Crystal record: ZnAl4As4S (R3m)

ZnAl4As4S was derived from ZnGa4As4S (R3m; itself a constructed crystal) by replacing Ga by Al.

We optimised the atoms and lattice with plane-wave HSE06 in VASP, keeping the symmetry. For comparison we relaxed it with r2SCAN (VASP), the machine-learned potential PET-OMAD-S and PBEsol (VASP).

Computing times, on virtual CPUs of a shared Intel Xeon server
Method | k-points | One run
HSE06 (VASP) | 3×3×3 | 5.7 min on 4 CPUs
PBEsol (VASP) | 8×8×8 | 4.3 min on 1 CPU
r2SCAN (VASP) | 8×8×8 | 4.9 min on 4 CPUs
PET-OMAD-S | n/a | under 1 s on 1 CPU
One run is the wall time to compute the 10-atom cell from scratch, at fixed geometry with those k-points, plus any analysis of its bands, orbitals and charges, which differs between methods. Semilocal runs correct the energies, forces and stresses of HSE06 (VASP) for a coarse k-mesh, and a single run's time leaves them out.

The formation energy's elemental references include the S8 molecule. The HSE06 k-mesh is coarse, which can put its gap about 0.1 eV off.

The crystal is trigonal (R3m). Its primitive cell in extended XYZ format, in Å:
10
Lattice="-3.9893 0 0 1.9946 -3.4548 0 1.9946 1.1516 16.2064" pbc="T T T"
S 1.995 -1.152 15.362
Zn 0 0 0.001
Al 0 -2.303 6.515
Al 1.995 -1.152 13.082
Al -1.995 -1.152 3.228
Al 0 0 9.801
As 0 -2.303 8.984
As -1.995 -1.152 5.698
As 0 0 12.271
As 0 0 2.417

Zn has 1 As at 2.42 and 3 S at 2.45 Å.

At 0 K, PET-OMAD-S finds no imaginary vibration in a supercell of 40 atoms.

Property | Method and value
Band gap (eV) | HSE06 gives 2.20, r2SCAN gives 1.82, PBEsol gives 1.28
Formation energy (eV/atom) | HSE06 gives −0.697, r2SCAN gives −0.697, PET-OMAD-S gives −0.503, PBEsol gives −0.504
Volume per atom (Å³) | HSE06 gives 22.34, r2SCAN gives 22.27, PET-OMAD-S gives 22.22, PBEsol gives 22.25
Bulk modulus (GPa) | PET-OMAD-S gives 68
Harmonic-mean electron mass (m_e) | r2SCAN gives 0.340, PBEsol gives 0.160
Harmonic-mean hole mass (m_e) | r2SCAN gives 0.34, PBEsol gives 0.29

In HSE06 the gap is indirect; the valence edge is mainly As p.